Relaxed point defects in Ga2InO3N (Ima2)

Each is one defect in a periodic cell, named by the atoms that it adds and removes. Nearby atoms may have rearranged, and its site needn't be the most stable one. Unless it was free, the lattice is the bulk crystal's, which may come from another functional.

Ga in place of one O atom (Ga25In12N12O35, charge -2, atomic moments summing to 0.8 μB), loosely relaxed in r2SCAN:
84
Lattice="0 8.5357 -6.1156 0 -8.5357 -6.1156 -9.1512 -4.2679 -3.0578" pbc="T T T"
N -7.625 -4.418 -13.846
Ga -6.05 -4.505 -12.584
O -9.134 -1.893 -12.286
O -6.112 -1.878 -12.291
O -3.06 -2.243 -12.213
Ga -1.573 -1.079 -12.161
Ga -7.627 -0.82 -12.196
Ga -7.619 -3.871 -10.961
In -7.629 -6.373 -10.815
In -4.695 -2.247 -10.706
N -7.626 -8.481 -10.575
O -4.249 -4.318 -10.641
N -4.547 -0.074 -10.581
N -1.576 0.02 -10.6
N -7.625 0.081 -10.514
Ga -0.048 -0.24 -9.523
Ga -6.093 -8.493 -9.357
Ga -6.05 0.011 -9.351
O -0.097 -2.243 -9.333
Ga -3.069 -0.026 -9.299
O -9.109 -10.557 -9.165
O -6.021 -6.489 -9.163
O -3.047 -2.071 -9.177
O -6.025 2.032 -9.207
O -3.038 2.025 -9.155
O -3.068 -6.525 -9.1
Ga -4.537 -5.304 -9.051
Ga -1.611 -3.307 -9.142
Ga -4.525 3.189 -9.104
O -6.065 -1.928 -9.024
Ga -7.626 -3.051 -8.848
O -7.628 -8.454 -7.805
O -4.508 -8.493 -7.75
O -4.573 0.018 -7.759
In -7.625 -6.329 -7.724
O -7.625 -0.1 -7.71
In -7.625 1.982 -7.72
In -4.605 -10.637 -7.624
In -1.522 -6.45 -7.607
In -4.511 -2.102 -7.604
O -1.841 -0.051 -7.588
In -1.41 2.023 -7.646
N -1.549 -4.315 -7.512
N -4.576 -4.242 -7.46
N -1.552 4.195 -7.523
N -4.521 4.289 -7.544
N -7.625 -4.249 -7.376
Ga -0.008 -4.226 -6.298
O -6.005 2.028 -6.273
Ga -0.048 4.279 -6.293
Ga -6.079 -4.273 -6.218
Ga -3.044 -4.292 -6.243
Ga -3.029 4.244 -6.24
O -6.07 -6.349 -6.126
O -3.075 -6.334 -6.074
O -9.135 -2.208 -6.066
O -6.116 -2.208 -6.067
O -0.079 -2.221 -6.105
Ga -4.491 0.963 -6.084
O -3.054 2.196 -6.119
O -0.074 6.3 -6.15
Ga -4.571 -7.538 -6.035
O -3.031 -2.257 -6.042
Ga -7.625 -1.032 -6.025
Ga -1.562 -1.035 -5.994
O -0.035 2.338 -5.967
O -7.624 -4.234 -4.689
O -1.588 -4.227 -4.691
O -1.523 4.286 -4.704
In -7.625 -6.351 -4.604
In -1.493 -6.371 -4.565
O -4.596 -4.318 -4.645
In -4.578 -2.181 -4.55
N -4.552 -0.047 -4.455
In -1.588 2.166 -4.545
N -1.525 0.026 -4.402
Ga -3.057 -0.023 -3.186
Ga -0.021 -0.006 -3.161
O -0.029 -2.08 -3.068
Ga -1.528 -3.269 -2.977
Ga -7.625 -3.224 -3.041
O -3.024 -2.065 -3.017
O -6.141 -2.021 -3.05
O -1.501 -0.05 -1.586

Ga in place of one N atom (Ga25In12N11O36, charge +2), loosely relaxed in r2SCAN:
84
Lattice="0 8.5357 -6.1156 0 -8.5357 -6.1156 -9.1512 -4.2679 -3.0578" pbc="T T T"
Ga -7.631 -3.458 -13.274
O -8.969 -2.227 -12.327
O -6.284 -2.231 -12.325
O -3.043 -2.212 -12.218
Ga -1.543 -1.005 -12.151
Ga -5.765 -4.645 -12.072
Ga -7.625 -0.825 -12.138
In -7.626 -6.415 -10.65
O -7.616 -4.299 -10.713
O -4.572 -4.308 -10.674
In -4.641 -2.141 -10.746
N -7.626 -8.521 -10.559
N -4.648 -0.013 -10.62
N -1.513 0.022 -10.503
N -7.627 0.124 -10.526
Ga -6.04 -8.501 -9.389
Ga -3.172 0.061 -9.391
Ga -9.126 0.035 -9.298
Ga -6.128 0.035 -9.298
O -3.092 -6.49 -9.186
O -9.112 -2.024 -9.188
O -6.138 -2.022 -9.187
O -3.057 -2.022 -9.222
O -3.058 2.057 -9.159
O -6.059 -6.504 -9.145
Ga -1.658 -3.32 -9.134
Ga -7.624 -3.217 -9.083
O -0.086 -2.237 -9.116
O -9.143 2.147 -9.079
O -6.11 2.147 -9.079
Ga -4.56 3.264 -9.09
Ga -4.577 -5.344 -8.998
Ga -0.34 -0.383 -9.025
O -4.539 0.034 -7.799
In -4.608 -10.642 -7.66
O -7.624 -8.532 -7.723
O -4.575 -8.502 -7.734
In -1.582 -6.418 -7.683
In -4.564 -2.116 -7.676
O -7.626 0.028 -7.739
In -1.457 2.125 -7.689
In -7.626 -6.427 -7.631
O -1.523 -0.041 -7.619
In -7.627 2.184 -7.556
N -1.454 4.254 -7.561
N -7.626 -4.298 -7.547
N -1.603 -4.295 -7.534
N -4.582 -4.232 -7.47
N -4.593 4.29 -7.44
Ga -9.12 -4.229 -6.314
Ga -6.133 -4.229 -6.313
Ga -0.063 -4.233 -6.333
Ga -2.931 4.327 -6.333
O -0.061 -6.202 -6.202
Ga -3.069 -4.287 -6.237
O -3.043 2.245 -6.165
Ga -4.602 -7.465 -6.078
O -6.086 -6.28 -6.084
O -3.082 -6.332 -6.078
O -9.133 -2.179 -6.133
O -6.119 -2.178 -6.133
O -3.009 -2.222 -6.128
O -0.042 -2.236 -6.088
Ga -7.626 -0.998 -6.074
Ga -4.444 0.95 -6.076
O -6.016 2.035 -6.058
Ga -1.524 -1.076 -5.942
O -7.626 -4.162 -4.814
O -1.526 -4.233 -4.677
O -1.561 4.301 -4.742
In -1.495 -6.373 -4.603
In -7.626 -6.291 -4.554
O -4.544 -4.287 -4.624
In -4.52 -2.15 -4.625
In -1.537 2.151 -4.62
N -4.5 -0.026 -4.476
N -1.519 0.036 -4.413
Ga -7.626 -2.994 -3.31
Ga -3.033 -0.019 -3.18
O -6.04 -1.935 -3.143
Ga -1.5 -3.198 -3.019
O -3.02 -2.064 -3.02
O -0.015 -2.013 -3.027
O -1.555 -0.02 -1.568

Ga in place of one N atom (Ga25In12N11O36, charge +4), loosely relaxed in r2SCAN:
84
Lattice="0 8.5357 -6.1156 0 -8.5357 -6.1156 -9.1512 -4.2679 -3.0578" pbc="T T T"
Ga -7.628 -3.131 -13.916
In -4.537 -2.139 -13.721
O -8.98 -2.3 -12.34
O -6.269 -2.301 -12.337
O -9.148 -6.375 -12.195
O -3.022 -2.232 -12.161
Ga -5.906 -4.43 -12.066
Ga -1.536 -1.005 -12.12
Ga -7.625 -0.924 -12.09
O -7.626 -4.326 -10.895
In -7.626 -6.524 -10.694
O -4.601 -4.288 -10.678
In -4.584 -2.134 -10.674
In -1.565 2.129 -10.663
N -4.603 -0.022 -10.561
N -7.627 -8.741 -10.518
N -1.485 0.007 -10.464
N -7.626 0.094 -10.538
Ga -3.109 0.011 -9.315
Ga -9.141 0.074 -9.303
Ga -6.111 0.074 -9.304
Ga -6.044 -8.528 -9.24
O -6.079 -6.527 -9.182
O -9.111 -2.023 -9.15
O -6.141 -2.023 -9.15
O -8.978 -10.777 -9.073
O -3.095 -6.505 -9.142
Ga -1.566 -3.276 -9.069
Ga -7.626 -3.211 -9.14
O -3.021 -2.041 -9.123
O -3.079 2.037 -9.103
O -6.094 2.142 -9.138
Ga -4.565 3.264 -9.062
Ga -4.583 -5.336 -9.025
Ga -0.195 -0.163 -9.009
O -7.626 0.176 -7.821
O -7.625 -8.589 -7.74
O -4.631 -8.549 -7.707
In -7.626 -6.447 -7.66
O -4.592 0.022 -7.709
In -7.626 2.435 -7.683
In -1.592 -6.463 -7.612
N -7.627 -4.314 -7.619
In -4.585 -2.106 -7.616
O -1.499 -0.019 -7.62
In -1.516 2.134 -7.616
N -1.528 -4.351 -7.461
N -4.575 -4.224 -7.472
N -1.498 4.246 -7.503
N -4.616 4.275 -7.406
Ga -9.12 -4.307 -6.357
Ga -6.133 -4.307 -6.358
Ga -7.626 -0.798 -6.283
Ga -2.992 4.279 -6.257
Ga -3.069 -4.287 -6.231
Ga -0.058 -4.26 -6.182
O -6.082 -6.319 -6.126
O -3.092 -6.339 -6.058
O -0.022 -2.259 -6.124
O -3.006 -2.237 -6.084
O -6.104 2.161 -6.079
O -3.079 2.227 -6.066
O -0.007 6.411 -6.08
Ga -4.604 -7.501 -6.032
O -9.009 -2.17 -5.978
O -6.244 -2.169 -5.979
Ga -1.518 -1.068 -5.967
Ga -4.535 0.992 -6.011
O -7.626 -4.223 -4.908
O -1.508 4.29 -4.651
In -7.626 -6.327 -4.596
O -4.52 -4.296 -4.623
O -1.469 -4.281 -4.648
In -4.51 -2.195 -4.554
In -1.516 2.161 -4.558
N -4.574 -0.082 -4.403
N -1.527 0.044 -4.414
Ga -7.626 -2.393 -4.348
Ga -3.033 -0.019 -3.173
O -0.02 -2.051 -3.068
Ga -1.497 -3.233 -2.973
O -6.275 -2.24 -2.957
O -3.009 -2.071 -3.001
O -1.58 -0.028 -1.565

Ga in place of one N atom (Ga25In12N11O36, charge -2), loosely relaxed in r2SCAN:
84
Lattice="0 8.5357 -6.1156 0 -8.5357 -6.1156 -9.1512 -4.2679 -3.0578" pbc="T T T"
Ga -7.626 -3.529 -12.502
Ga -5.643 -4.777 -12.423
O -9.015 -1.862 -12.252
O -6.236 -1.86 -12.253
O -3.127 -2.249 -12.246
Ga -1.646 -1.068 -12.234
Ga -7.626 -0.612 -12.191
In -7.626 -6.233 -10.84
O -4.487 -4.357 -10.785
In -4.741 -2.203 -10.742
N -1.727 -0.002 -10.679
N -7.626 -8.405 -10.627
N -4.667 -0.047 -10.6
N -7.626 0.194 -10.508
O -7.619 -4.145 -10.404
Ga -6.093 -8.469 -9.434
Ga -0.458 -0.511 -9.362
Ga -3.203 0.048 -9.397
Ga -9.128 0.066 -9.3
Ga -6.124 0.067 -9.301
O -9.136 -10.486 -9.223
O -6.067 -6.468 -9.211
O -3.08 -6.493 -9.16
O -3.131 -2.099 -9.244
O -2.975 2.019 -9.188
O -5.942 2.074 -9.207
Ga -4.456 3.2 -9.177
Ga -4.582 -5.321 -9.084
Ga -1.755 -3.399 -9.119
O -0.27 -2.354 -9.116
O -9.112 -1.969 -9.107
O -6.14 -1.966 -9.106
Ga -7.626 -3.123 -8.913
O -7.626 -8.42 -7.839
O -7.627 0.032 -7.762
O -4.487 -0.005 -7.784
O -4.517 -8.5 -7.724
In -7.626 -6.321 -7.716
In -4.553 -2.129 -7.655
O -1.613 -0.089 -7.724
In -1.361 2.066 -7.684
In -7.627 2.31 -7.659
In -4.707 -10.669 -7.647
In -1.551 -6.436 -7.632
N -4.373 4.265 -7.623
N -4.596 -4.252 -7.496
N -1.617 -4.335 -7.487
N -1.435 4.221 -7.541
N -7.626 -4.243 -7.417
Ga -0.008 -4.201 -6.376
Ga -2.899 4.316 -6.339
Ga -3.078 -4.318 -6.218
Ga -9.144 -4.246 -6.234
Ga -6.108 -4.245 -6.234
O -0.033 -2.198 -6.154
O -2.971 2.17 -6.186
Ga -4.596 -7.508 -6.052
O -6.091 -6.319 -6.124
O -3.082 -6.343 -6.058
O -9.144 -2.154 -6.112
O -6.109 -2.153 -6.112
O -3.021 -2.226 -6.101
Ga -7.627 -0.948 -6.08
Ga -4.347 0.87 -6.061
O -5.832 1.915 -6.059
O -0.16 6.342 -6.15
Ga -1.52 -1.054 -6.023
O -4.558 -4.295 -4.706
O -7.625 -4.16 -4.72
O -1.583 -4.233 -4.665
O -1.613 4.262 -4.726
In -1.393 -6.401 -4.589
In -4.551 -2.168 -4.575
In -1.549 2.138 -4.597
In -7.627 -6.245 -4.523
N -4.484 -0.067 -4.43
N -1.506 0.016 -4.437
Ga -3.024 -0.05 -3.159
O -0.01 -2.05 -3.066
O -6.116 -1.95 -3.107
Ga -1.505 -3.24 -2.993
O -3.019 -2.075 -3.001
Ga -7.626 -3.235 -2.865
O -1.543 -0.027 -1.647

Ga in place of one N atom (Ga25In12N11O36, charge +3, atomic moments summing to 0.7 μB), relaxed in r2SCAN:
84
Lattice="0 8.5357 -6.1156 0 -8.5357 -6.1156 -9.1512 -4.2679 -3.0578" pbc="T T T"
Ga -7.623 -3.605 -12.46
O -8.946 -2.177 -12.249
O -6.302 -2.168 -12.247
O -3.063 -2.059 -12.223
Ga -1.541 -0.899 -12.17
Ga -7.625 -0.752 -12.158
In -7.628 -6.292 -10.739
In -4.67 -2.188 -10.727
N -4.813 -0.032 -10.731
N -7.627 -8.44 -10.617
O -7.625 -4.185 -10.648
O -4.531 -4.315 -10.538
N -1.715 0.099 -10.525
N -7.627 0.165 -10.53
Ga -3.458 0.459 -9.618
Ga -9.149 -8.488 -9.412
Ga -6.104 -8.488 -9.414
Ga -9.05 0.015 -9.268
Ga -6.204 0.014 -9.268
O -9.117 -10.542 -9.21
O -6.074 -6.491 -9.19
O -3.089 -6.5 -9.152
Ga -1.599 -3.607 -9.184
O -0.122 -2.331 -9.187
O -2.872 -2.162 -9.229
O -3.037 2.21 -9.162
Ga -7.626 -3.165 -9.052
O -9.136 -1.998 -9.148
O -6.115 -1.996 -9.148
Ga -1.307 -0.95 -9.058
O -6.077 2.228 -9.086
Ga -4.56 3.369 -9.111
Ga -4.585 -5.372 -8.93
O -4.528 -0.002 -7.929
O -7.627 -8.501 -7.761
O -4.591 -8.489 -7.772
O -7.627 0.13 -7.762
In -7.626 -6.378 -7.678
In -4.466 -2.148 -7.712
In -1.426 2.078 -7.671
N -1.288 4.235 -7.674
In -4.741 -10.603 -7.629
In -1.541 -6.453 -7.649
In -7.626 2.445 -7.59
N -1.573 -4.36 -7.489
N -7.626 -4.258 -7.549
O -1.555 -0.049 -7.481
N -4.387 4.367 -7.466
N -4.563 -4.236 -7.437
Ga -2.645 4.722 -6.56
Ga -9.109 -4.181 -6.324
Ga -6.143 -4.182 -6.322
Ga -4.638 -7.431 -6.153
Ga -3.057 -4.319 -6.197
O -6.09 -2.115 -6.179
O -3.228 2.109 -6.177
O -6.1 -6.248 -6.126
O -3.012 -2.233 -6.095
O -0.027 -2.222 -6.132
Ga -7.628 -0.965 -6.098
Ga -4.499 0.665 -6.127
O -5.981 1.938 -6.129
O -3.062 -6.359 -6.027
Ga -4.801 3.322 -5.999
O -0.023 6.497 -6.027
Ga -1.516 -1.104 -5.872
O -1.574 4.264 -4.873
O -7.628 -4.149 -4.822
O -4.552 -4.277 -4.652
O -1.509 -4.221 -4.715
In -1.638 2.119 -4.657
In -7.626 -6.269 -4.57
In -1.359 -6.337 -4.571
In -4.561 -2.184 -4.591
N -4.529 -0.091 -4.432
N -1.54 0.031 -4.378
Ga -7.626 -3.163 -3.156
Ga -1.462 -3.162 -3.095
O -6.137 -2.004 -3.094
O -0.001 -1.98 -3.069
Ga -3.046 -0.05 -3.138
O -0.014 2.153 -3.122
O -3.04 -2.091 -2.971
O -1.551 -0.01 -1.595

Ga in place of one N atom (Ga25In12N11O36, charge +1, atomic moments summing to 0.8 μB), loosely relaxed in r2SCAN:
84
Lattice="0 8.5357 -6.1156 0 -8.5357 -6.1156 -9.1512 -4.2679 -3.0578" pbc="T T T"
Ga -7.652 -3.57 -12.956
O -9.011 -2.07 -12.297
O -6.297 -2.148 -12.303
Ga -5.627 -4.766 -12.209
O -3.072 -2.217 -12.232
Ga -1.583 -1.021 -12.191
Ga -7.631 -0.766 -12.162
In -7.636 -6.3 -10.676
O -4.511 -4.338 -10.718
In -4.698 -2.181 -10.75
N -4.711 -0.031 -10.651
N -7.629 -8.436 -10.586
O -7.473 -4.223 -10.573
N -1.673 0.032 -10.596
N -7.636 0.154 -10.527
Ga -6.065 -8.478 -9.407
Ga -3.257 0.1 -9.444
O -3.077 -2.057 -9.257
Ga -9.114 0.026 -9.295
Ga -6.154 0.026 -9.309
O -3.084 -6.484 -9.182
O -0.125 -2.326 -9.162
O -9.103 -2.012 -9.155
Ga -0.505 -0.491 -9.201
O -3.044 2.057 -9.18
O -6.056 -6.495 -9.15
Ga -1.705 -3.368 -9.148
O -6.131 -1.986 -9.145
O -6.095 2.156 -9.079
Ga -4.53 3.255 -9.124
Ga -4.578 -5.334 -9.026
Ga -7.606 -3.193 -9.024
O -7.609 -8.484 -7.754
O -4.506 0.022 -7.825
In -4.659 -10.645 -7.659
O -4.553 -8.502 -7.734
In -1.567 -6.417 -7.672
In -4.54 -2.118 -7.679
O -7.629 0.022 -7.749
In -1.411 2.096 -7.692
In -7.621 -6.385 -7.638
O -1.522 -0.066 -7.639
N -1.421 4.248 -7.564
N -7.626 -4.271 -7.483
N -1.608 -4.299 -7.523
N -4.585 -4.233 -7.479
In -7.608 2.165 -7.541
N -4.47 4.289 -7.51
Ga -0.043 -4.21 -6.355
Ga -2.878 4.351 -6.352
Ga -9.127 -4.22 -6.277
Ga -6.121 -4.217 -6.278
O -0.026 -6.199 -6.184
Ga -3.071 -4.292 -6.231
O -3.019 2.2 -6.192
Ga -4.61 -7.465 -6.088
O -6.086 -6.271 -6.079
O -3.084 -6.33 -6.079
O -9.14 -2.158 -6.128
O -6.111 -2.155 -6.131
O -3.016 -2.213 -6.12
O -0.036 -2.218 -6.095
Ga -4.389 0.891 -6.078
O -5.965 1.925 -6.082
Ga -1.52 -1.065 -5.961
Ga -7.627 -0.986 -6.048
O 0 6.443 -6.004
O -1.572 4.282 -4.76
O -4.563 -4.284 -4.654
O -1.551 -4.218 -4.688
O -7.631 -4.149 -4.739
In -1.46 -6.365 -4.609
In -4.538 -2.153 -4.607
In -1.546 2.137 -4.623
In -7.633 -6.267 -4.544
N -4.491 -0.041 -4.452
N -1.516 0.026 -4.412
Ga -3.026 -0.038 -3.16
Ga -7.632 -3.084 -3.101
O -6.086 -1.937 -3.124
Ga -1.5 -3.205 -3.019
O -3.028 -2.074 -3.009
O -0.018 -2.013 -3.027
O -1.549 -0.019 -1.6

Ga in place of one N atom (Ga25In12N11O36, charge -1, atomic moments summing to 0.8 μB), loosely relaxed in r2SCAN:
84
Lattice="0 8.5357 -6.1156 0 -8.5357 -6.1156 -9.1512 -4.2679 -3.0578" pbc="T T T"
Ga -7.627 -3.596 -12.51
Ga -5.607 -4.782 -12.386
O -8.995 -1.943 -12.264
O -6.258 -1.945 -12.265
O -3.102 -2.24 -12.248
Ga -1.62 -1.053 -12.227
Ga -7.626 -0.658 -12.19
In -7.626 -6.224 -10.778
O -4.486 -4.36 -10.778
In -4.725 -2.198 -10.748
N -1.728 0.003 -10.665
N -7.627 -8.395 -10.617
N -4.684 -0.038 -10.611
N -7.626 0.182 -10.52
O -7.621 -4.133 -10.426
Ga -6.092 -8.469 -9.423
Ga -3.222 0.061 -9.408
Ga -0.495 -0.512 -9.325
Ga -9.119 0.055 -9.302
Ga -6.134 0.055 -9.303
O -9.137 -10.481 -9.222
O -6.064 -6.462 -9.202
O -3.078 -6.492 -9.159
O -0.199 -2.364 -9.168
O -3.105 -2.094 -9.248
O -3 2.029 -9.191
Ga -4.483 3.215 -9.17
Ga -4.574 -5.321 -9.067
Ga -1.724 -3.396 -9.134
O -9.117 -1.97 -9.116
O -6.135 -1.968 -9.115
O -6.019 2.111 -9.14
Ga -7.626 -3.122 -8.918
O -7.626 -8.43 -7.819
O -7.627 0.039 -7.761
O -4.504 0.001 -7.801
In -4.693 -10.665 -7.653
O -4.532 -8.501 -7.729
In -7.626 -6.332 -7.697
In -4.545 -2.128 -7.661
O -1.614 -0.092 -7.717
In -1.377 2.071 -7.69
In -1.543 -6.431 -7.64
In -7.626 2.25 -7.607
N -1.418 4.231 -7.552
N -4.373 4.271 -7.608
N -1.605 -4.321 -7.498
N -4.592 -4.246 -7.492
N -7.626 -4.246 -7.423
Ga -0.01 -4.201 -6.365
Ga -2.881 4.329 -6.35
Ga -3.072 -4.309 -6.228
Ga -9.145 -4.238 -6.237
Ga -6.107 -4.238 -6.237
O -2.996 2.174 -6.19
Ga -4.591 -7.497 -6.064
O -6.085 -6.308 -6.115
O -3.078 -6.336 -6.068
O -3.023 -2.225 -6.1
O -0.036 -2.194 -6.145
O -9.141 -2.148 -6.12
O -6.112 -2.148 -6.12
Ga -7.626 -0.951 -6.067
Ga -4.376 0.871 -6.076
O -5.902 1.902 -6.109
O -0.083 6.379 -6.082
Ga -1.527 -1.054 -6.007
O -4.566 -4.296 -4.697
O -7.626 -4.165 -4.72
O -1.569 -4.233 -4.671
O -1.596 4.268 -4.743
In -1.408 -6.397 -4.595
In -4.558 -2.164 -4.582
In -1.556 2.139 -4.604
In -7.626 -6.256 -4.546
N -4.496 -0.054 -4.44
N -1.509 0.022 -4.433
Ga -3.029 -0.041 -3.17
O -0.016 -2.04 -3.058
O -6.115 -1.946 -3.106
Ga -1.51 -3.23 -3.006
O -3.023 -2.069 -3.01
Ga -7.626 -3.218 -2.908
O -1.535 -0.028 -1.638

In in place of one O atom (Ga24In13N12O35, charge +1), loosely relaxed in r2SCAN:
84
Lattice="0 8.5357 -6.1156 0 -8.5357 -6.1156 -9.1512 -4.2679 -3.0578" pbc="T T T"
In -4.651 -2.107 -13.734
N -7.625 -4.408 -13.624
Ga -5.903 -4.662 -12.612
O -3.079 -2.251 -12.248
O -9.023 -2.212 -12.162
O -6.226 -2.212 -12.162
Ga -1.583 -1.085 -12.24
Ga -7.624 -0.867 -12.201
In -7.624 -3.552 -10.913
In -7.623 -6.374 -10.804
O -4.752 -4.341 -10.814
In -4.599 -2.209 -10.678
N -1.607 0.012 -10.674
In -1.447 2.161 -10.676
N -4.59 -0.055 -10.643
N -7.625 0.077 -10.557
N -7.624 -8.481 -10.549
Ga -0.196 -0.394 -9.556
Ga -6.064 0.021 -9.395
Ga -3.117 0.016 -9.407
Ga -6.095 -8.506 -9.346
O -0.103 -2.275 -9.301
O -6.096 -6.475 -9.179
O -3.029 -2.04 -9.187
O -6.028 2.025 -9.187
O -3.019 2.017 -9.19
Ga -4.514 3.183 -9.181
O -9.104 -10.581 -9.137
O -3.127 -6.494 -9.109
Ga -4.622 -5.3 -9.075
Ga -1.639 -3.329 -9.114
O -6.008 -1.867 -8.992
Ga -7.625 -2.881 -8.621
O -1.346 -0.073 -7.758
O -4.372 0.049 -7.752
O -7.624 -8.498 -7.745
O -4.596 -8.516 -7.731
In -7.624 -6.34 -7.677
O -7.623 -0.125 -7.703
In -7.624 1.952 -7.704
In -1.533 -6.445 -7.608
In -4.472 -2.066 -7.578
In -1.497 2.058 -7.62
N -1.508 4.213 -7.586
N -4.492 4.28 -7.615
N -1.54 -4.319 -7.496
N -4.571 -4.213 -7.506
N -7.624 -4.236 -7.321
Ga -2.981 4.285 -6.35
Ga -3.049 -4.298 -6.268
Ga -0.002 -4.238 -6.288
Ga -0.034 4.29 -6.338
Ga -6.054 -4.263 -6.217
O -5.993 1.992 -6.244
Ga -4.575 -7.492 -6.077
O -6.064 -6.312 -6.117
O -3.064 -6.326 -6.065
O -9.146 -2.197 -6.07
O -6.102 -2.197 -6.07
O -2.971 -2.227 -6.051
O -0.001 -2.206 -6.122
Ga -4.457 0.938 -6.057
O -3.068 2.228 -6.129
O -0.069 6.293 -6.129
Ga -7.624 -1.036 -5.976
Ga -1.476 -1.032 -6.018
O -0.09 2.403 -5.934
O -4.558 -4.314 -4.696
O -1.501 -4.247 -4.674
O -1.725 4.319 -4.693
In -7.624 -6.336 -4.607
O -7.625 -4.234 -4.59
In -4.565 -2.178 -4.55
In -1.625 2.203 -4.52
N -4.558 -0.051 -4.438
N -1.527 0.055 -4.448
Ga -3.049 -0.03 -3.211
Ga -0.043 0.005 -3.158
O -0.034 -2.045 -3.06
Ga -7.625 -3.251 -2.96
Ga -1.524 -3.223 -3.02
O -3.034 -2.058 -3.007
O -6.144 -2.046 -3.021
O -1.54 -0.046 -1.639

In in place of one O atom (Ga24In13N12O35, charge +3), loosely relaxed in r2SCAN:
84
Lattice="0 8.5357 -6.1156 0 -8.5357 -6.1156 -9.1512 -4.2679 -3.0578" pbc="T T T"
N -7.626 -4.383 -13.615
Ga -5.965 -4.449 -12.611
O -3.024 -2.25 -12.31
Ga -1.536 -1.066 -12.263
Ga -7.626 -0.931 -12.222
O -9.031 -2.31 -12.135
O -6.22 -2.309 -12.135
O -4.647 -4.325 -10.848
In -4.511 -2.209 -10.751
In -7.625 -6.186 -10.679
N -4.577 -0.088 -10.66
N -1.585 0.034 -10.702
N -7.626 0.023 -10.561
N -7.626 -8.315 -10.444
In -7.625 -3.297 -10.438
Ga -0.136 -0.181 -9.553
Ga -6.047 0.011 -9.43
Ga -3.082 0.003 -9.435
Ga -6.069 -8.457 -9.317
O -3.077 2.018 -9.252
O -9.1 -10.565 -9.182
O -3.09 -6.488 -9.163
O -2.993 -2.056 -9.224
O -0.019 -2.116 -9.209
O -6.06 2.011 -9.174
Ga -4.565 3.202 -9.205
O -6.065 -6.433 -9.145
Ga -4.575 -5.285 -9.104
Ga -1.529 -3.279 -9.148
O -9.043 -2.071 -9.146
O -6.208 -2.071 -9.147
O -4.591 -8.512 -7.769
Ga -7.626 -2.415 -7.79
O -1.453 -0.057 -7.791
O -4.54 0.022 -7.809
In -4.609 -10.629 -7.688
O -7.625 -8.527 -7.719
In -7.625 -6.385 -7.654
In -1.495 -6.438 -7.673
In -4.488 -2.09 -7.671
O -7.626 -0.196 -7.673
In -7.626 1.976 -7.67
In -1.588 2.059 -7.694
N -1.502 -4.314 -7.551
N -1.524 4.179 -7.603
N -4.515 4.302 -7.644
N -4.574 -4.202 -7.523
N -7.626 -4.264 -7.338
Ga -3.019 4.271 -6.377
Ga -0.055 4.279 -6.371
Ga -3.032 -4.28 -6.331
Ga -0.031 -4.188 -6.259
Ga -6.036 -4.372 -6.226
O -9.024 -2.106 -6.225
O -6.228 -2.106 -6.226
O -6.081 2.151 -6.152
O -3.107 2.212 -6.167
Ga -4.546 -7.506 -6.102
O -6.066 -6.361 -6.107
O -3.065 -6.313 -6.137
O -3.01 -2.22 -6.105
O -0.035 -2.165 -6.087
Ga -4.571 0.988 -6.091
O -0.041 6.279 -6.116
Ga -1.526 -1.016 -6.046
Ga -7.626 -0.828 -5.8
O -1.559 4.29 -4.75
O -4.604 -4.297 -4.729
O -1.509 -4.244 -4.712
In -7.626 -6.365 -4.592
In -1.491 -6.361 -4.63
O -7.625 -4.248 -4.592
In -4.605 -2.17 -4.616
In -1.612 2.178 -4.614
N -4.598 -0.046 -4.494
N -1.527 0.065 -4.466
Ga -3.07 -0.012 -3.273
Ga -0.066 -0.104 -3.168
O -6.152 -2.029 -3.067
O -3.035 -2.045 -3.08
Ga -7.626 -3.243 -2.968
Ga -1.554 -3.238 -3.045
O -0.034 -2.093 -3.05
O -1.495 -0.029 -1.672
